Relaxed surfaces of Ir3Ga (P63/mmc)

Miller indices refer to the conventional cell with roughly a = 5.4 Å, c = 4.3 Å. A slab's termination, or an adsorbate's site, needn't be the most stable one. Unless it was free, the lattice is the bulk crystal's, which may come from another functional.

A (10-10) slab (6 Ga and 18 Ir atoms), relaxed in r2SCAN:
24
Lattice="4.3538 0 0 0 5.4957 0 0 0 27.0291" pbc="T T F"
Ga 1.088 2.748 7.203
Ir 1.088 0 7.439
Ir 3.265 1.43 7.901
Ir 3.265 4.066 7.901
Ir 1.088 1.425 9.606
Ir 1.088 4.071 9.606
Ir 3.265 0 10.249
Ga 3.265 2.748 10.403
Ga 1.088 0 11.903
Ir 1.088 2.748 12.005
Ir 3.265 1.335 12.667
Ir 3.265 4.161 12.667
Ir 1.088 1.335 14.362
Ir 1.088 4.161 14.362
Ir 3.265 2.748 15.024
Ga 3.265 0 15.126
Ga 1.088 2.748 16.627
Ir 1.088 0 16.78
Ir 3.265 1.425 17.423
Ir 3.265 4.071 17.423
Ir 1.088 1.43 19.128
Ir 1.088 4.066 19.128
Ir 3.265 0 19.59
Ga 3.265 2.748 19.826

A (11-20) slab (8 Ga and 24 Ir atoms), relaxed in r2SCAN:
32
Lattice="4.3538 0 0 0 9.5188 0 0 0 25.3264" pbc="T T F"
Ir 3.265 4.16 7.546
Ir 1.088 5.359 7.546
Ga 3.265 1.641 8.494
Ga 1.088 7.878 8.494
Ir 1.088 2.984 8.759
Ir 3.265 6.535 8.759
Ir 1.088 0.659 9.731
Ir 3.265 8.86 9.731
Ir 3.265 4.065 10.069
Ir 1.088 5.454 10.069
Ir 3.265 1.708 11.205
Ir 1.088 7.811 11.205
Ga 1.088 3.22 11.473
Ga 3.265 6.299 11.473
Ir 1.088 0.799 12.477
Ir 3.265 8.72 12.477
Ir 3.265 3.961 12.849
Ir 1.088 5.558 12.849
Ga 3.265 1.54 13.853
Ga 1.088 7.979 13.853
Ir 1.088 3.052 14.122
Ir 3.265 6.467 14.122
Ir 1.088 0.694 15.257
Ir 3.265 8.825 15.257
Ir 3.265 4.1 15.596
Ir 1.088 5.419 15.596
Ir 3.265 1.776 16.568
Ir 1.088 7.743 16.568
Ga 1.088 3.118 16.832
Ga 3.265 6.401 16.832
Ir 1.088 0.599 17.78
Ir 3.265 8.919 17.78

A (0001) slab (6 Ga and 18 Ir atoms), relaxed in r2SCAN:
24
Lattice="5.4957 0 0 -2.7479 4.7594 0 0 0 25.2045" pbc="T T F"
Ga 0 3.173 7.032
Ir 1.377 0.795 7.247
Ir 4.119 0.795 7.247
Ir 2.748 3.169 7.247
Ir 0 1.638 9.319
Ir -1.329 3.94 9.319
Ir 1.329 3.94 9.319
Ga 2.748 1.586 9.371
Ir 1.357 0.784 11.469
Ir 4.139 0.784 11.469
Ir 2.748 3.192 11.469
Ga 0 3.173 11.617
Ga 2.748 1.586 13.587
Ir 0 1.567 13.735
Ir -1.391 3.976 13.735
Ir 1.391 3.976 13.735
Ga 0 3.173 15.833
Ir 1.418 0.819 15.886
Ir 4.077 0.819 15.886
Ir 2.748 3.122 15.886
Ir 0 1.59 17.957
Ir -1.371 3.964 17.957
Ir 1.371 3.964 17.957
Ga 2.748 1.586 18.172

A (21-30) slab (12 Ga and 36 Ir atoms), relaxed in r2SCAN:
48
Lattice="4.3538 0 0 0 14.5403 0 0 0 24.53" pbc="T T F"
Ga 3.265 6.352 7.409
Ir 1.088 7.703 7.527
Ir 1.088 0.557 7.564
Ir 3.265 13.878 7.708
Ga 1.088 3.113 8.034
Ir 3.265 8.906 8.312
Ir 1.088 10.23 8.292
Ir 3.265 1.795 8.693
Ir 1.088 12.737 8.703
Ir 1.088 5.597 8.812
Ir 3.265 4.284 9.073
Ga 3.265 11.434 9.141
Ga 1.088 8.307 10.031
Ir 1.088 0.852 10.079
Ir 3.265 6.848 10.094
Ir 3.265 13.942 10.239
Ir 1.088 3.477 10.661
Ir 1.088 11.078 10.803
Ir 3.265 9.468 11.009
Ga 3.265 2.04 11.267
Ir 1.088 6.161 11.55
Ir 3.265 4.62 11.778
Ga 1.088 13.527 11.848
Ir 3.265 11.973 12.013
Ir 1.088 8.799 12.517
Ga 3.265 7.245 12.682
Ir 1.088 1.612 12.752
Ir 3.265 0.07 12.98
Ga 1.088 4.191 13.263
Ir 1.088 11.304 13.521
Ir 3.265 9.693 13.727
Ir 3.265 2.754 13.869
Ir 1.088 6.83 14.291
Ir 1.088 13.924 14.436
Ir 3.265 5.379 14.451
Ga 3.265 12.465 14.499
Ga 1.088 9.338 15.389
Ir 1.088 1.947 15.457
Ir 3.265 0.635 15.718
Ir 1.088 4.436 15.837
Ir 3.265 8.035 15.827
Ir 3.265 10.542 16.238
Ir 1.088 11.866 16.218
Ga 3.265 3.119 16.496
Ir 1.088 6.894 16.823
Ir 3.265 5.675 16.966
Ir 3.265 13.069 17.003
Ga 1.088 14.42 17.121
